Relaxed crystal structures

NiRh4Bi5 (P4/mmm), relaxed in r2SCAN+rVV10:
{"group": "P4/mmm", "cell": {"a": 3.643, "c": 15.96}, "sites": [["Ni", "1a", 0, 0, 0], ["Rh", "2g", 0, 0, 0.3328], ["Rh", "2h", 0.5, 0.5, 0.225], ["Bi", "1c", 0.5, 0.5, 0], ["Bi", "2g", 0, 0, 0.1642], ["Bi", "2h", 0.5, 0.5, 0.3955]]}

NiRh4Bi5 (P63/mmc), relaxed in r2SCAN+rVV10:
{"group": "P6_3/mmc", "cell": {"a": 4.114, "c": 27.829}, "sites": [["Ni", "2a", 0, 0, 0], ["Rh", "4e", 0, 0, 0.097], ["Rh", "4e", 0, 0, 0.1991], ["Bi", "4f", "1/3", "2/3", 0.0471], ["Bi", "4f", "2/3", "1/3", 0.1483], ["Bi", "2c", "1/3", "2/3", 0.25]]}

NiRh4Bi5 (Cmcm), relaxed in r2SCAN+rVV10:
{"group": "Cmcm", "cell": {"a": 20.963, "b": 7.024, "c": 5.673}, "sites": [["Ni", "4c", 0, 0.6604, 0.25], ["Rh", "8e", 0.2019, 0, 0], ["Rh", "8e", 0.4038, 0, 0], ["Bi", "4c", 0, 0.2848, 0.25], ["Bi", "8g", 0.1977, 0.3418, 0.25], ["Bi", "8g", 0.3956, 0.3424, 0.25]]}

NiRh4Bi5 (Cmcm), relaxed in r2SCAN+rVV10:
{"group": "Cmcm", "cell": {"a": 20.464, "b": 7.11, "c": 5.622}, "sites": [["Ni", "4a", 0, 0, 0], ["Rh", "8e", 0.1996, 0, 0], ["Rh", "8e", 0.4005, 0, 0], ["Bi", "4c", 0, 0.3254, 0.25], ["Bi", "8g", 0.1999, 0.334, 0.25], ["Bi", "8g", 0.4023, 0.3353, 0.25]]}

NiRh4Bi5 (C2/c), relaxed in r2SCAN+rVV10:
{"group": "C2/c", "cell": {"a": 20.649, "b": 7.137, "c": 6.924, "beta": 126.71}, "sites": [["Ni", "4c", 0.25, 0.25, 0], ["Rh", "8f", 0.4505, 0.2472, -0.0024], ["Rh", "8f", 0.6528, 0.2513, 0.0151], ["Bi", "4e", 0, 0.084, 0.25], ["Bi", "8f", 0.3004, 0.5843, 0.249], ["Bi", "8f", 0.1021, 0.5836, 0.2599]]}

NiRh4Bi5 (Cmcm), relaxed in r2SCAN+rVV10:
{"group": "Cmcm", "cell": {"a": 3.659, "b": 10.494, "c": 20.397}, "sites": [["Ni", "4c", 0, 0.4153, 0.25], ["Rh", "8f", 0, 0.585, 0.1545], ["Rh", "8f", 0, 0.4125, 0.0505], ["Bi", "4c", 0, 0.1544, 0.25], ["Bi", "8f", 0, 0.8645, 0.1516], ["Bi", "8f", 0, 0.1431, 0.0511]]}

NiRh4Bi5 (Cmmm), relaxed in r2SCAN+rVV10:
{"group": "Cmmm", "cell": {"a": 5.79, "b": 9.802, "c": 22.136}, "sites": [["Ni", "2b", 0.5, 0, 0], ["Ni", "4l", 0, 0.5, 0.4007], ["Rh", "4l", 0, 0.5, 0.2013], ["Rh", "4e", 0.25, 0.25, 0], ["Rh", "8m", 0.25, 0.25, 0.1991], ["Rh", "8m", 0.25, 0.25, 0.4028], ["Bi", "2a", 0, 0, 0], ["Bi", "4k", 0, 0, 0.2224], ["Bi", "4k", 0, 0, 0.3771], ["Bi", "8n", 0, 0.3349, 0.1001], ["Bi", "8n", 0, 0.3334, 0.3018], ["Bi", "4j", 0, 0.3377, 0.5]]}

NiRh4Bi5 (P-6m2), relaxed in r2SCAN+rVV10:
{"group": "P-6m2", "cell": {"a": 4.111, "c": 27.857}, "sites": [["Ni", "2g", 0, 0, 0.0465], ["Rh", "2g", 0, 0, 0.1441], ["Rh", "2g", 0, 0, 0.2459], ["Rh", "2g", 0, 0, 0.3476], ["Rh", "2g", 0, 0, 0.4492], ["Bi", "1c", "1/3", "2/3", 0], ["Bi", "2i", "2/3", "1/3", 0.0936], ["Bi", "2h", "1/3", "2/3", 0.1948], ["Bi", "2i", "2/3", "1/3", 0.2965], ["Bi", "2h", "1/3", "2/3", 0.3984], ["Bi", "1f", "2/3", "1/3", 0.5]]}

NiRh4Bi5 (P-6m2), relaxed in r2SCAN+rVV10:
{"group": "P-6m2", "cell": {"a": 4.109, "c": 111.474}, "sites": [["Ni", "2g", 0, 0, 0.0116], ["Ni", "2g", 0, 0, 0.0349], ["Ni", "2g", 0, 0, 0.0583], ["Ni", "2g", 0, 0, 0.0815], ["Rh", "2g", 0, 0, 0.1059], ["Rh", "2g", 0, 0, 0.1313], ["Rh", "2g", 0, 0, 0.1568], ["Rh", "2g", 0, 0, 0.1822], ["Rh", "2g", 0, 0, 0.2076], ["Rh", "2g", 0, 0, 0.233], ["Rh", "2g", 0, 0, 0.2584], ["Rh", "2g", 0, 0, 0.2839], ["Rh", "2g", 0, 0, 0.3093], ["Rh", "2g", 0, 0, 0.3347], ["Rh", "2g", 0, 0, 0.3601], ["Rh", "2g", 0, 0, 0.3856], ["Rh", "2g", 0, 0, 0.411], ["Rh", "2g", 0, 0, 0.4364], ["Rh", "2g", 0, 0, 0.4619], ["Rh", "2g", 0, 0, 0.4873], ["Bi", "1c", "1/3", "2/3", 0], ["Bi", "2i", "2/3", "1/3", 0.0233], ["Bi", "2h", "1/3", "2/3", 0.0466], ["Bi", "2i", "2/3", "1/3", 0.0699], ["Bi", "2h", "1/3", "2/3", 0.0933], ["Bi", "2i", "2/3", "1/3", 0.1186], ["Bi", "2h", "1/3", "2/3", 0.144], ["Bi", "2i", "2/3", "1/3", 0.1695], ["Bi", "2h", "1/3", "2/3", 0.1949], ["Bi", "2i", "2/3", "1/3", 0.2203], ["Bi", "2h", "1/3", "2/3", 0.2457], ["Bi", "2i", "2/3", "1/3", 0.2711], ["Bi", "2h", "1/3", "2/3", 0.2966], ["Bi", "2i", "2/3", "1/3", 0.322], ["Bi", "2h", "1/3", "2/3", 0.3474], ["Bi", "2i", "2/3", "1/3", 0.3729], ["Bi", "2h", "1/3", "2/3", 0.3983], ["Bi", "2i", "2/3", "1/3", 0.4237], ["Bi", "2h", "1/3", "2/3", 0.4491], ["Bi", "2i", "2/3", "1/3", 0.4746], ["Bi", "1d", "1/3", "2/3", 0.5]]}

NiRh4Bi5 (C2/c), relaxed in r2SCAN+rVV10:
{"group": "C2/c", "cell": {"a": 20.593, "b": 7.213, "c": 7.021, "beta": 127.07}, "sites": [["Ni", "4e", 0, 0.4062, 0.25], ["Rh", "8f", 0.4484, 0.2302, -0.0011], ["Rh", "8f", 0.6518, 0.2625, 0.0016], ["Bi", "4e", 0, 0.0563, 0.25], ["Bi", "8f", 0.3005, 0.5896, 0.254], ["Bi", "8f", 0.113, 0.5954, 0.2684]]}
